Relaxed crystal structures

NaVO3 (C2/c), no spin, relaxed in r2SCAN:
{"group": "C2/c", "cell": {"a": 6.45, "b": 8.064, "c": 9.436, "beta": 108.13}, "sites": [["Na", "8f", 0.9196, 0.8669, 0.1096], ["V", "8f", 0.6227, 0.8914, 0.4144], ["O", "8f", 0.3081, 0.8751, 0.2459], ["O", "8f", 0.5837, 0.0993, 0.441], ["O", "8f", 0.6229, 0.6404, 0.4519]]}

GeVO4 (I41md), relaxed in PBE:
{"group": "I4_1md", "cell": {"a": 6.324, "c": 5.94}, "sites": [["V", "4a", 0, 0, 0], ["Ge", "4a", 0, 0, 0.4979], ["O", "8b", 0, 0.3017, 0.9887], ["O", "8b", 0, 0.3072, 0.4988]]}
